Relaxed structures from a DFT study of interstitial F in amorphous In-Ga-Zn oxide (In:Ga:Zn = 2:1:1)

They can include metastable forms and reference structures, such as a clean host or a free molecule. Learned potentials proposed many of the starting structures, and made any amorphous part.

A periodic cell (FGa18In36O99Zn18, charge -1), relaxed in r2SCAN:
172
Lattice="13.0742 0 0 0 13.0742 0 0 0 13.0742" pbc="T T T"
Zn 1.488 5.024 0.057
Zn 12.921 10.437 0.102
O 0.897 3.107 0.15
O 8.446 6.147 0.16
In 3.337 9.35 0.203
Zn 7.661 4.412 0.512
O 2.98 0.471 0.575
In 6.149 1.865 0.563
O 9.409 9.943 0.637
O 11.014 1.828 0.67
O 8.159 2.469 0.7
O 0.129 6.417 0.686
O 5.782 7.449 0.688
Zn 2.709 2.483 0.786
O 2.895 7.44 0.909
Ga 10.694 8.724 0.894
Zn 1.675 12.191 1.028
O 12.805 12.339 1.021
In 4.402 5.956 1.241
O 2.873 4.492 1.322
O 6.84 11.046 1.546
O 12.306 9.316 1.587
In 12.553 2.914 1.718
O 6.084 4.506 1.665
O 10.187 12.531 1.667
O 11.209 4.521 1.907
Ga 11.823 6.216 1.939
Zn 8.502 6.918 1.965
Zn 1.352 7.393 2.005
In 5.867 9.148 1.983
O 4.047 10.242 1.952
Zn 8.721 11.196 2.011
In 9.346 1.331 2.086
O 10.408 7.376 2.127
O 5.424 1.327 2.36
In 3.662 0.296 2.797
O 2.392 1.991 2.76
O 7.565 8.362 2.814
O 2.164 11.966 2.9
In 11.86 12.456 2.925
O 1.592 8.852 3.208
O 12.603 1.367 3.278
O 0.633 3.902 3.331
O 8.359 5.407 3.271
O 8.078 0.221 3.375
In 2.788 4.028 3.369
Zn 9.989 4.378 3.448
O 12.891 6.708 3.418
Ga 6.205 4.786 3.489
O 4.277 5.478 3.487
Ga 3.224 9.628 3.507
O 9.837 2.495 3.68
In 12.646 8.997 3.711
O 4.683 8.502 3.789
O 9.265 10.585 3.775
O 12.881 11.125 4.071
In 6.498 1.287 4.19
Ga 1.144 1.944 4.349
Ga 8.118 9.263 4.285
O 6.342 3.31 4.61
Ga 12.95 5.105 4.55
O 4.71 0.168 4.682
Ga 1.53 11.75 4.729
O 6.378 6.116 4.822
O 11.2 4.753 4.983
Ga 8.191 6.217 4.968
O 3.099 10.689 5.043
O 10.83 12.794 4.998
In 11.177 1.81 5.078
In 8.761 12.125 5.117
O 1.832 0.434 5.215
O 2.748 2.923 5.168
In 4.482 6.961 5.173
O 8.839 7.883 5.265
O 6.974 10.29 5.399
O 11.697 9.11 5.534
Zn 5.606 11.787 5.565
O 13.005 2.537 5.698
O 1.267 5.366 5.694
O 2.689 7.916 5.934
O 7.127 0.116 5.968
Zn 3.566 1.22 5.97
O 8.368 4.896 6.201
In 11.733 11.167 6.173
Zn 2.814 4.338 6.469
O 0.699 11.291 6.461
In 6.355 4.035 6.636
O 4.473 5.318 6.652
O 9.606 10.778 6.681
Zn 1.365 6.957 6.754
In 10.095 8.584 6.826
In 3.422 9.616 6.831
O 10.203 2.272 6.867
In 10.257 4.449 6.9
O 4.967 2.306 7.068
O 5.104 8.143 7.117
O 5.086 11.074 7.304
In 6.65 9.532 7.382
O 10.37 6.543 7.506
Zn 6.47 1 7.579
In 0.204 2.821 7.726
O 3.193 0.31 7.887
O 7.585 2.573 8.019
O 8.295 8.359 8.04
O 11.922 4.313 8.124
In 1.347 12.364 8.06
O 2.149 3.576 8.165
O 0.161 0.949 8.411
Ga 9.278 1.787 8.376
O 6.764 5.366 8.367
In 5.01 6.463 8.444
O 0.504 6.652 8.358
O 11.507 8.741 8.449
Zn 8.556 6.285 8.491
O 2.771 10.602 8.503
Zn 9.43 11.494 8.511
O 11.341 11.825 8.533
Ga 11.798 6.921 8.636
O 8.532 0.1 8.789
Ga 4.251 12.016 8.759
In 3.757 2.224 8.866
O 9.364 4.464 9.149
O 5.555 0.295 9.203
O 3.171 6.173 9.318
In 1.347 5.115 9.508
O 6.607 9.855 9.464
O 10.583 2.047 9.745
O 5.117 3.513 9.838
In 7.346 3.804 9.775
O 0.536 11.614 9.842
In 11.929 0.269 9.876
Ga 11.219 3.994 9.898
Ga 8.183 8.896 9.923
In 11.945 10.169 9.88
O 9.542 10.166 10.038
O 0.069 3.601 10.211
O 11.649 6.136 10.323
O 8.438 7.034 10.398
O 5.372 7.327 10.434
In 7.194 0.177 10.486
O 2.678 1.805 10.64
In 2.021 10.366 10.6
O 3.695 11.805 10.56
Zn 5.255 9.347 10.739
O 0.363 8.985 10.829
O 7.789 2.092 10.995
Ga 3.413 6.856 11.027
O 3.261 8.71 11.199
Zn 0.893 2.29 11.374
O 1.576 6.053 11.441
O 12.788 0.811 11.65
Ga 4.935 4.038 11.568
In 9.895 6.146 11.646
In 3.776 0.447 11.74
O 10.436 4.114 11.664
O 6.749 4.649 11.735
O 7.647 11.658 11.685
O 10.127 0.106 11.813
In 12.929 7.252 11.751
F 7.544 8.897 11.811
In 9.676 2.193 11.929
O 11.644 10.973 11.852
In 6.759 6.856 11.97
In 9.577 11.065 11.986
O 4.143 5.565 12.163
O 5.777 0.153 12.434
O 10.994 7.767 12.409
O 5.139 10.141 12.487
O 4.495 2.64 12.682
O 1.764 10.665 12.813
Ga 6.305 11.451 12.93
Ga 11.641 0.162 12.955

A periodic cell (FGa18In36O99Zn18, charge -1), relaxed in HSE06:
172
Lattice="13.0742 0 0 0 13.0742 0 0 0 13.0742" pbc="T T T"
Zn 1.488 5.029 0.057
Zn 12.919 10.453 0.086
O 0.902 3.111 0.165
O 8.438 6.138 0.158
In 3.352 9.348 0.18
Zn 7.625 4.404 0.523
O 2.98 0.471 0.571
In 6.14 1.794 0.572
O 9.447 9.963 0.609
O 11.013 1.843 0.673
O 8.126 2.448 0.708
O 0.136 6.437 0.676
O 5.771 7.459 0.675
Zn 2.726 2.492 0.79
O 2.91 7.453 0.897
Ga 10.707 8.723 0.869
Zn 1.689 12.179 1.023
O 12.803 12.347 1.007
In 4.399 5.965 1.236
O 2.865 4.522 1.343
O 6.847 11.019 1.514
O 12.316 9.308 1.571
In 12.557 2.919 1.724
O 6.08 4.573 1.702
O 10.182 12.551 1.71
O 11.245 4.533 1.911
Ga 11.835 6.232 1.926
O 4.055 10.196 1.941
Zn 8.514 6.909 1.979
Zn 1.355 7.421 1.973
In 5.869 9.132 1.993
Zn 8.734 11.17 1.995
In 9.34 1.342 2.088
O 10.418 7.383 2.101
O 5.413 1.316 2.375
In 3.641 0.317 2.834
O 2.409 2.013 2.755
O 7.57 8.373 2.817
O 2.192 11.95 2.888
In 11.875 12.487 2.912
O 1.59 8.843 3.215
O 12.626 1.374 3.263
O 8.406 5.422 3.298
O 8.074 0.279 3.399
O 0.633 3.892 3.355
In 2.773 4.039 3.372
O 12.882 6.713 3.416
Zn 10.024 4.388 3.453
Ga 6.151 4.794 3.522
O 4.252 5.478 3.519
Ga 3.224 9.618 3.502
O 9.899 2.5 3.652
In 12.651 9.005 3.688
O 4.681 8.503 3.808
O 9.212 10.603 3.786
O 12.879 11.134 4.042
In 6.48 1.299 4.202
Ga 1.145 1.956 4.348
Ga 8.098 9.262 4.304
Ga 12.954 5.125 4.544
O 6.339 3.318 4.635
O 4.721 0.167 4.695
Ga 1.528 11.752 4.714
O 6.378 6.14 4.807
O 11.219 4.745 5.004
Ga 8.188 6.22 4.974
O 3.063 10.665 5.043
O 10.831 12.808 4.982
In 11.176 1.813 5.086
In 8.77 12.155 5.103
O 1.87 0.435 5.151
O 2.743 2.93 5.164
In 4.482 6.965 5.188
O 8.838 7.889 5.271
O 6.96 10.261 5.433
O 11.687 9.118 5.497
Zn 5.631 11.79 5.59
O 13.006 2.475 5.719
O 1.264 5.366 5.695
O 7.134 0.112 5.968
Zn 3.565 1.224 5.977
O 2.704 7.909 5.965
In 11.724 11.166 6.115
O 8.358 4.93 6.239
O 0.659 11.364 6.442
Zn 2.82 4.334 6.473
In 6.356 4.031 6.663
O 4.485 5.317 6.656
Zn 1.357 6.952 6.75
O 9.639 10.799 6.665
In 10.103 8.586 6.818
In 3.427 9.615 6.827
O 10.172 2.284 6.851
In 10.255 4.455 6.901
O 4.957 2.311 7.091
O 5.098 8.13 7.141
O 5.072 11.056 7.309
In 6.639 9.504 7.392
O 10.382 6.546 7.505
Zn 6.469 1.003 7.584
In 0.208 2.814 7.727
O 3.178 0.314 7.896
O 7.576 2.577 8.027
O 8.307 8.36 8.031
O 11.91 4.276 8.123
In 1.338 12.357 8.07
O 2.142 3.574 8.17
O 0.193 0.961 8.447
Ga 9.275 1.801 8.377
O 6.742 5.351 8.39
O 0.493 6.637 8.356
O 11.511 8.751 8.435
Zn 8.55 6.273 8.487
In 5.001 6.453 8.453
O 2.752 10.596 8.481
Zn 9.443 11.504 8.503
Ga 11.794 6.934 8.641
O 11.342 11.845 8.578
O 8.535 0.111 8.785
Ga 4.235 12.015 8.751
In 3.746 2.227 8.88
O 9.353 4.453 9.146
O 5.566 0.261 9.194
O 3.174 6.148 9.327
In 1.34 5.118 9.506
O 6.609 9.821 9.456
O 10.584 2.043 9.742
In 7.338 3.797 9.785
O 0.548 11.596 9.837
In 11.938 0.282 9.876
O 5.123 3.472 9.869
Ga 11.214 3.99 9.895
Ga 8.191 8.887 9.914
In 11.954 10.175 9.866
O 9.532 10.166 10.031
O 0.069 3.62 10.22
O 11.635 6.139 10.318
O 8.44 7.031 10.401
O 5.368 7.299 10.449
In 7.196 0.18 10.47
O 3.659 11.808 10.539
In 2.017 10.344 10.586
O 2.704 1.811 10.666
Zn 5.254 9.313 10.727
O 0.355 8.972 10.81
O 7.806 2.083 10.983
Ga 3.41 6.838 11.031
O 3.254 8.694 11.184
Zn 0.898 2.302 11.376
O 1.565 6.053 11.432
O 12.789 0.821 11.64
Ga 4.94 4.025 11.587
In 9.886 6.138 11.647
In 3.755 0.412 11.744
O 10.417 4.11 11.651
O 6.744 4.65 11.737
In 12.924 7.246 11.731
O 7.664 11.687 11.681
O 10.136 0.115 11.844
F 7.543 8.89 11.807
O 11.642 10.953 11.825
In 9.675 2.191 11.924
In 6.765 6.852 11.976
In 9.589 11.078 11.96
O 4.125 5.544 12.167
O 5.758 0.13 12.419
O 11 7.736 12.408
O 5.122 10.155 12.447
O 4.521 2.652 12.73
O 1.771 10.649 12.804
Ga 6.314 11.428 12.904
Ga 11.655 0.199 12.958
